Relaxed crystal structures

U16Co24Si7 (P-3m1), no spin, relaxed in r2SCAN:
{"group": "P-3m1", "cell": {"a": 10.04, "c": 7.504}, "sites": [["U", "6i", 0.1578, 0.8422, 0.0545], ["U", "6i", 0.1668, 0.8332, 0.4188], ["U", "2d", "1/3", "2/3", 0.9365], ["U", "2d", "1/3", "2/3", 0.5796], ["Co", "6i", 0.4166, 0.5834, 0.2458], ["Co", "6i", 0.9168, 0.0832, 0.2525], ["Co", "12j", 0.4157, 0.0823, 0.2498], ["Si", "3e", 0.5, 0, 0], ["Si", "1b", 0, 0, 0.5], ["Si", "3f", 0.5, 0, 0.5]]}

U2Co3Si (P63/mmc), no spin, relaxed in r2SCAN:
{"group": "P6_3/mmc", "cell": {"a": 5.073, "c": 7.453}, "sites": [["U", "4f", "1/3", "2/3", 0.0717], ["Co", "6h", 0.833, 0.666, 0.25], ["Si", "2a", 0, 0, 0]]}
